Relaxed structures from a DFT study of Be on Ga's site at the Ga core of the 30° Shockley partial in GaAs (F-43m)

They can include metastable forms and reference structures, such as a clean host or a free molecule. Learned potentials proposed many of the starting structures, and made any amorphous part.

The defect in the dipole's cell (As288BeGa287, net moment 1 μB), relaxed in r2SCAN:
576
Lattice="21.4436 -19.6645 0.9696 20.3312 19.6645 -0.8532 0 0 16.0337" pbc="T T T"
As 12.494 9.407 -0.358
Ga 28.73 10.215 -0.285
As 17.198 6.133 -0.182
Ga 26.467 6.931 -0.198
As 19.491 9.394 -0.164
As 26.43 9.384 -0.207
Ga 14.829 10.219 -0.236
Ga 21.809 10.205 -0.157
As 14.852 12.682 -0.212
Ga 24.117 13.475 -0.151
As 21.917 2.851 -0.066
Ga 17.265 3.682 -0.115
Ga 24.224 3.667 -0.088
As 24.157 6.12 -0.147
Ga 19.52 6.94 -0.148
As 21.806 12.66 -0.124
Ga 17.186 13.491 -0.137
As 17.246 15.948 -0.056
As 24.137 15.93 -0.078
Ga 19.578 16.78 -0.026
As 12.971 -0.457 0.143
Ga 15.217 0.413 0.056
Ga 22.029 0.399 0.052
Ga 26.864 -2.843 0.247
Ga 12.988 -2.919 0.288
As 29.292 -6.938 0.406
As 31.641 -3.589 0.407
Ga 10.73 -6.309 0.47
Ga 31.62 -6.071 0.5
As 10.758 -3.898 0.476
As 8.394 -7.013 0.596
Ga 6.101 -2.904 0.719
Ga 33.994 -2.793 0.854
As 6.138 -0.429 0.858
Ga 3.9 0.442 0.963
As 41.205 -0.42 1.086
Ga 38.911 0.418 1.143
As 4.218 2.884 1.202
As 34.137 -0.35 1.256
Ga 6.58 3.686 1.266
As 6.635 6.144 1.369
As 32.102 3.036 1.546
Ga 34.414 3.741 1.497
As 34.516 6.185 1.527
Ga 8.981 6.929 1.558
Ga 29.936 6.961 1.628
Ga 11.327 10.253 1.62
As 11.428 2.809 1.684
As 13.69 6.131 1.723
As 29.897 9.409 1.686
As 9.582 -0.623 1.764
Ga 13.745 3.674 1.8
Ga 27.715 3.667 1.815
As 27.634 6.128 1.793
Ga 16.019 6.947 1.806
As 16.001 9.405 1.782
As 22.965 9.387 1.844
Ga 18.327 10.214 1.837
Ga 25.276 10.197 1.804
As 25.265 12.65 1.835
As 18.438 2.857 1.914
As 25.404 2.86 1.912
Ga 20.752 3.67 1.926
As 20.684 6.123 1.865
Ga 22.998 6.933 1.856
As 18.339 12.671 1.87
Ga 20.66 13.487 1.89
As 30.047 -0.4 1.966
Ga 25.52 0.41 2.02
As 20.707 15.944 1.97
Ga 23.024 16.774 1.954
As 16.282 -0.416 2.117
As 23.222 -0.419 2.056
Ga 11.766 0.395 2.076
Ga 18.582 0.408 2.075
As 18.718 -16.786 2.2
Ga 21.033 -15.957 2.17
As 21.102 -13.502 2.248
As 21.044 -3.685 2.193
Ga 16.41 -2.869 2.218
Ga 23.356 -2.869 2.196
Ga 16.483 -12.673 2.308
Ga 23.422 -12.685 2.26
As 16.498 -10.222 2.333
As 23.447 -10.228 2.289
Ga 18.805 -9.407 2.289
Ga 25.772 -9.414 2.334
As 18.788 -6.954 2.274
As 25.766 -6.957 2.309
Ga 21.099 -6.138 2.258
As 14.118 -3.706 2.307
As 28.053 -3.676 2.29
Ga 30.369 -2.809 2.328
Ga 32.154 0.731 2.342
Ga 14.155 -6.161 2.351
Ga 28.091 -6.133 2.381
Ga 9.557 -3.012 2.407
As 30.448 -10.259 2.486
Ga 11.873 -9.448 2.461
As 11.862 -7.003 2.494
As 32.792 -6.935 2.538
Ga 7.237 -6.207 2.614
As 7.251 -3.761 2.669
Ga 7.492 0.413 2.745
Ga 35.133 -6.146 2.751
As 35.187 -3.687 2.832
Ga 37.542 -2.886 2.929
As 2.825 -0.424 2.969
Ga 0.539 0.422 3.024
As 37.778 -0.432 3.133
Ga 35.497 0.38 3.218
As 7.795 2.827 3.259
As 35.592 2.864 3.437
Ga 10.17 3.586 3.61
Ga 31.104 3.837 3.635
As 10.163 6.072 3.595
Ga 33.373 6.987 3.55
As 31.048 6.255 3.67
Ga 12.493 6.931 3.701
As 12.494 9.406 3.651
Ga 28.745 10.206 3.71
As 14.929 2.854 3.848
As 28.85 2.868 3.839
As 17.192 6.127 3.827
Ga 26.476 6.941 3.795
As 19.491 9.394 3.843
As 26.437 9.393 3.798
Ga 14.827 10.221 3.775
As 14.846 12.685 3.8
As 21.93 2.855 3.939
Ga 17.256 3.672 3.897
Ga 24.238 3.669 3.909
As 24.167 6.123 3.858
Ga 19.515 6.939 3.86
Ga 21.81 10.209 3.85
As 21.817 12.667 3.882
Ga 17.179 13.489 3.877
Ga 24.132 13.485 3.855
As 24.18 15.945 3.927
Ga 28.919 0.394 3.99
As 17.232 15.946 3.965
Ga 19.561 16.775 3.989
As 19.775 -0.416 4.071
As 26.636 -0.42 4.066
Ga 15.059 0.409 4.089
Ga 22.072 0.405 4.054
As 22.178 -16.782 4.167
Ga 17.556 -15.961 4.218
Ga 24.508 -15.953 4.181
As 17.58 -3.689 4.219
As 24.532 -3.691 4.224
Ga 19.882 -2.868 4.188
As 12.734 -0.437 4.199
As 17.634 -13.503 4.292
As 24.581 -13.498 4.267
Ga 19.943 -12.684 4.26
Ga 26.914 -12.685 4.332
As 19.962 -10.227 4.29
Ga 15.346 -9.413 4.348
Ga 22.278 -9.411 4.289
As 15.328 -6.964 4.34
As 22.265 -6.956 4.272
Ga 17.631 -6.141 4.28
Ga 24.585 -6.144 4.297
Ga 12.941 -2.887 4.3
Ga 26.849 -2.863 4.258
As 13.048 -10.242 4.434
As 26.949 -10.223 4.352
As 29.297 -6.934 4.41
As 31.658 -3.583 4.402
Ga 29.283 -9.407 4.462
Ga 10.672 -6.147 4.485
Ga 31.626 -6.065 4.503
As 10.638 -3.665 4.499
As 8.388 -7.005 4.601
Ga 6.169 -2.905 4.72
Ga 34.037 -2.844 4.844
As 6.411 -0.44 4.816
Ga 32.257 0.669 4.835
Ga 4.083 0.416 4.934
As 41.149 -0.424 5.12
As 34.373 -0.429 5.247
Ga 38.864 0.42 5.186
As 4.245 2.873 5.199
Ga 6.594 3.676 5.26
As 6.645 6.138 5.365
Ga 34.507 3.759 5.471
As 34.534 6.198 5.536
As 32.227 2.986 5.623
Ga 8.985 6.929 5.559
Ga 11.327 10.255 5.627
As 11.386 2.785 5.715
As 13.678 6.113 5.736
Ga 29.912 6.995 5.702
As 29.893 9.434 5.714
Ga 13.725 3.65 5.817
Ga 27.684 3.682 5.825
As 27.623 6.137 5.802
Ga 16.011 6.936 5.815
As 15.998 9.396 5.789
Ga 18.326 10.208 5.844
Ga 25.274 10.193 5.812
As 25.259 12.644 5.848
As 18.444 2.858 5.919
As 25.387 2.856 5.928
Ga 20.757 3.671 5.929
As 20.686 6.123 5.87
Ga 23 6.932 5.859
As 22.963 9.385 5.85
As 18.342 12.665 5.875
Ga 20.664 13.485 5.894
Ga 23.032 16.78 5.949
As 30.26 -0.344 5.959
Ga 18.598 0.409 6.045
As 20.715 15.943 5.97
As 16.306 -0.42 6.063
As 23.211 -0.42 6.088
Ga 25.506 0.405 6.063
As 18.706 -16.783 6.207
Ga 21.024 -15.954 6.18
As 21.044 -3.685 6.208
Ga 16.412 -2.873 6.211
Ga 23.356 -2.87 6.209
As 21.098 -13.499 6.257
Ga 16.502 -12.664 6.313
Ga 23.418 -12.676 6.269
As 16.504 -10.215 6.345
As 23.449 -10.22 6.297
Ga 18.811 -9.403 6.301
Ga 25.775 -9.406 6.344
As 18.789 -6.951 6.288
As 25.776 -6.947 6.316
Ga 14.161 -6.163 6.345
Ga 21.1 -6.137 6.271
As 14.12 -3.709 6.285
As 28.077 -3.659 6.292
Ga 30.4 -2.777 6.318
Ga 11.626 0.383 6.272
Ga 11.878 -9.446 6.437
As 11.866 -7.005 6.436
Ga 28.104 -6.121 6.386
As 30.45 -10.259 6.491
As 32.789 -6.932 6.547
Ga 7.232 -6.222 6.63
Ga 9.524 -3.011 6.624
As 7.226 -3.779 6.713
Ga 35.13 -6.15 6.771
As 35.177 -3.69 6.865
As 2.866 -0.417 6.912
Ga 7.349 0.433 6.946
Ga 37.528 -2.877 6.95
Ga 0.576 0.423 6.986
As 37.712 -0.418 7.189
As 9.515 -0.617 7.254
Ga 35.426 0.458 7.284
As 7.756 2.852 7.287
As 35.601 2.909 7.467
Ga 10.147 3.603 7.631
As 10.154 6.082 7.606
Ga 33.376 6.997 7.561
Ga 31.092 3.732 7.665
As 31.076 6.182 7.683
Ga 12.489 6.933 7.71
As 12.494 9.406 7.657
Ga 28.727 10.217 7.731
As 17.198 6.134 7.835
Ga 26.463 6.934 7.813
As 26.429 9.385 7.809
Ga 14.83 10.214 7.783
As 14.855 12.676 7.807
Ga 29.038 0.454 7.934
As 14.951 2.853 7.854
As 28.823 2.89 7.852
Ga 17.266 3.682 7.902
Ga 24.224 3.67 7.924
As 24.155 6.122 7.868
Ga 19.52 6.941 7.868
As 19.491 9.394 7.853
Ga 21.809 10.205 7.859
As 21.807 12.66 7.892
Ga 17.188 13.487 7.882
Ga 24.118 13.474 7.865
As 24.137 15.929 7.939
As 21.918 2.852 7.95
As 17.25 15.944 7.965
Ga 19.582 16.778 7.994
As 19.73 -0.415 8.086
As 26.732 -0.408 8.059
Ga 15.216 0.414 8.072
Ga 22.033 0.4 8.069
As 22.186 -16.782 8.166
Ga 17.581 -15.954 8.239
Ga 24.517 -15.955 8.179
As 17.563 -3.684 8.23
As 24.547 -3.681 8.231
Ga 19.868 -2.866 8.197
As 12.97 -0.457 8.16
As 17.638 -13.497 8.305
As 24.585 -13.5 8.267
Ga 19.949 -12.679 8.272
Ga 26.919 -12.696 8.334
As 19.969 -10.223 8.3
Ga 22.285 -9.407 8.299
As 22.274 -6.951 8.28
Ga 17.62 -6.138 8.29
Ga 24.594 -6.137 8.304
Ga 12.988 -2.919 8.305
Ga 26.869 -2.858 8.259
As 13.029 -10.218 8.445
As 26.95 -10.231 8.358
Ga 15.338 -9.41 8.358
As 15.313 -6.958 8.352
As 29.293 -6.937 8.42
As 31.638 -3.587 8.414
Ga 29.282 -9.412 8.469
Ga 10.731 -6.308 8.486
Ga 31.622 -6.073 8.514
As 10.758 -3.898 8.493
As 8.394 -7.013 8.612
Ga 6.102 -2.906 8.735
Ga 33.996 -2.835 8.864
As 6.139 -0.43 8.875
Ga 3.901 0.442 8.98
As 41.219 -0.423 9.112
Ga 38.931 0.417 9.169
As 4.217 2.884 9.218
As 34.207 -0.383 9.261
Ga 6.579 3.686 9.283
As 6.635 6.144 9.386
Ga 34.514 3.765 9.514
As 34.529 6.202 9.55
Ga 8.98 6.928 9.575
Ga 11.327 10.25 9.636
As 11.428 2.808 9.7
As 32.204 3.04 9.725
As 13.69 6.13 9.739
Ga 29.914 6.988 9.699
As 29.894 9.429 9.714
As 9.582 -0.623 9.78
Ga 13.745 3.674 9.816
As 27.624 6.137 9.813
Ga 16.019 6.945 9.824
As 16.001 9.403 9.801
Ga 25.275 10.198 9.823
As 18.439 2.858 9.931
As 25.386 2.857 9.935
Ga 20.753 3.671 9.944
Ga 27.68 3.684 9.876
As 20.683 6.123 9.881
Ga 22.997 6.934 9.874
As 22.964 9.387 9.861
Ga 18.328 10.212 9.855
As 25.265 12.65 9.851
As 18.341 12.669 9.888
Ga 20.662 13.486 9.908
As 30.074 -0.408 10.046
Ga 25.529 0.406 10.039
As 20.71 15.942 9.99
Ga 23.026 16.773 9.972
As 16.28 -0.415 10.132
As 23.228 -0.419 10.072
Ga 11.765 0.394 10.093
Ga 18.579 0.409 10.09
As 18.725 -16.785 10.222
Ga 21.039 -15.956 10.189
As 21.046 -3.684 10.21
Ga 16.41 -2.868 10.235
Ga 23.359 -2.869 10.213
Ga 32.216 0.678 10.215
As 21.104 -13.501 10.266
Ga 16.502 -12.664 10.325
Ga 23.425 -12.683 10.277
As 23.449 -10.226 10.306
Ga 18.811 -9.403 10.307
As 18.79 -6.951 10.291
As 25.769 -6.954 10.326
Ga 21.102 -6.136 10.275
As 14.118 -3.705 10.324
As 28.059 -3.675 10.309
As 16.503 -10.216 10.351
Ga 25.774 -9.413 10.351
Ga 14.156 -6.159 10.369
Ga 28.096 -6.135 10.398
Ga 9.557 -3.013 10.424
Ga 30.389 -2.841 10.36
As 30.448 -10.26 10.503
Ga 11.877 -9.444 10.484
As 11.862 -7 10.512
As 32.791 -6.938 10.555
Ga 7.238 -6.209 10.634
As 7.252 -3.762 10.686
Ga 35.134 -6.156 10.771
Ga 7.492 0.413 10.762
As 35.187 -3.695 10.853
Ga 37.543 -2.891 10.948
As 2.83 -0.426 10.989
Ga 0.546 0.422 11.048
As 37.78 -0.435 11.155
Ga 35.514 0.41 11.23
As 7.795 2.827 11.275
As 35.61 2.878 11.483
Ga 10.17 3.586 11.626
As 10.163 6.071 11.612
Ga 33.377 6.985 11.584
As 31.049 6.258 11.71
Ga 12.493 6.93 11.718
As 12.494 9.405 11.668
Ga 28.744 10.208 11.746
Ga 31.077 3.842 11.767
As 17.192 6.126 11.845
Ga 26.472 6.943 11.831
As 26.435 9.395 11.817
Ga 14.827 10.22 11.793
As 14.846 12.684 11.82
As 14.929 2.854 11.864
As 28.828 2.883 11.881
Ga 17.256 3.671 11.914
Ga 24.234 3.671 11.942
As 24.164 6.124 11.877
Ga 19.515 6.938 11.878
As 19.492 9.393 11.861
Ga 21.811 10.208 11.869
As 21.818 12.665 11.9
Ga 17.18 13.488 11.894
Ga 24.133 13.484 11.873
As 24.181 15.944 11.945
Ga 28.905 0.422 12.038
As 21.928 2.855 11.958
As 17.232 15.945 11.984
Ga 19.562 16.775 12.007
As 19.771 -0.417 12.084
As 26.634 -0.421 12.089
Ga 15.058 0.409 12.106
Ga 22.066 0.405 12.066
As 22.182 -16.782 12.186
Ga 17.58 -15.956 12.248
Ga 24.511 -15.953 12.199
As 17.579 -3.69 12.236
As 24.534 -3.69 12.242
Ga 19.881 -2.868 12.205
As 12.733 -0.437 12.216
As 17.637 -13.5 12.315
As 24.582 -13.498 12.285
Ga 19.948 -12.681 12.28
Ga 26.914 -12.686 12.349
As 19.964 -10.225 12.309
Ga 22.28 -9.409 12.307
As 22.266 -6.955 12.289
Ga 17.63 -6.142 12.297
Ga 24.587 -6.143 12.315
Ga 12.94 -2.887 12.317
Ga 26.853 -2.865 12.278
As 26.948 -10.225 12.37
Ga 15.346 -9.414 12.368
As 15.327 -6.965 12.358
As 29.294 -6.938 12.431
As 31.65 -3.603 12.433
As 13.047 -10.243 12.456
Ga 29.282 -9.411 12.48
Ga 10.671 -6.146 12.505
Ga 31.626 -6.086 12.525
As 10.637 -3.665 12.517
As 8.387 -7.004 12.623
Ga 6.17 -2.905 12.738
As 6.414 -0.44 12.833
Ga 34.016 -2.855 12.853
Ga 4.088 0.416 12.953
As 41.146 -0.424 13.139
Ga 32.203 0.733 13.117
As 34.327 -0.415 13.221
Ga 38.86 0.422 13.21
As 4.247 2.873 13.217
Ga 6.596 3.676 13.277
As 6.646 6.138 13.383
Ga 34.458 3.747 13.506
As 34.523 6.189 13.567
Ga 8.986 6.928 13.576
Ga 11.328 10.252 13.645
As 11.386 2.785 13.732
As 29.895 9.418 13.739
As 32.153 3.051 13.789
Ga 13.725 3.649 13.834
As 13.678 6.113 13.753
As 27.625 6.136 13.824
Ga 16.011 6.936 13.832
Ga 29.929 6.973 13.779
As 15.998 9.396 13.807
Ga 25.274 10.193 13.834
As 18.442 2.857 13.936
Ga 20.754 3.67 13.949
Ga 27.701 3.68 13.915
As 20.685 6.122 13.888
Ga 22.999 6.932 13.881
As 22.963 9.385 13.868
Ga 18.327 10.207 13.862
As 25.259 12.644 13.866
As 18.343 12.665 13.893
Ga 20.664 13.485 13.911
As 30.199 -0.364 14.009
As 25.395 2.86 13.953
As 20.716 15.942 13.987
Ga 23.033 16.779 13.965
As 16.305 -0.422 14.079
As 23.197 -0.422 14.099
Ga 18.596 0.408 14.062
Ga 25.486 0.41 14.082
As 18.713 -16.783 14.236
Ga 21.03 -15.953 14.201
As 21.042 -3.687 14.224
Ga 16.411 -2.874 14.228
Ga 23.353 -2.871 14.227
As 21.099 -13.499 14.277
Ga 16.49 -12.671 14.335
Ga 23.419 -12.676 14.288
As 23.448 -10.221 14.315
Ga 18.806 -9.407 14.319
As 18.786 -6.954 14.305
As 25.774 -6.948 14.335
Ga 21.097 -6.14 14.288
As 14.12 -3.711 14.302
As 28.071 -3.661 14.316
Ga 11.627 0.383 14.29
As 16.499 -10.221 14.364
Ga 25.774 -9.407 14.362
Ga 14.159 -6.165 14.364
Ga 28.101 -6.124 14.408
Ga 30.398 -2.803 14.357
As 30.45 -10.26 14.509
Ga 11.873 -9.451 14.463
As 11.865 -7.008 14.453
As 32.789 -6.937 14.569
Ga 9.524 -3.01 14.642
Ga 7.231 -6.219 14.651
As 7.226 -3.777 14.731
Ga 35.126 -6.139 14.786
As 35.166 -3.674 14.883
As 2.866 -0.417 14.928
Ga 37.52 -2.874 14.964
Ga 0.576 0.422 15.003
Ga 7.35 0.433 14.963
As 37.672 -0.412 15.192
As 9.517 -0.616 15.272
Ga 35.376 0.471 15.329
As 7.758 2.853 15.304
As 35.58 2.917 15.495
Ga 10.148 3.603 15.649
As 10.154 6.083 15.624
Ga 33.314 6.962 15.588
Be 31.06 3.742 15.726
As 31.069 6.022 15.696
Ga 12.489 6.933 15.727
As 14.951 2.852 15.871
As 28.961 2.95 15.87
Ga 28.987 0.515 15.975
As 19.726 -0.417 16.103
As 26.707 -0.395 16.065
As 22.189 -16.783 16.186
Ga 24.519 -15.955 16.197
As 17.561 -3.689 16.246
As 24.546 -3.679 16.248
Ga 19.865 -2.869 16.214
Ga 17.563 -15.956 16.257
As 17.632 -13.5 16.325
As 24.585 -13.5 16.284
Ga 19.943 -12.682 16.29
As 19.966 -10.226 16.317
Ga 22.282 -9.408 16.317
As 22.272 -6.952 16.297
Ga 17.614 -6.144 16.307
Ga 24.592 -6.135 16.322
Ga 26.92 -12.696 16.351
As 26.949 -10.231 16.376
Ga 15.324 -9.424 16.377
As 15.308 -6.968 16.368
As 13.018 -10.244 16.462
Ga 29.282 -9.412 16.487
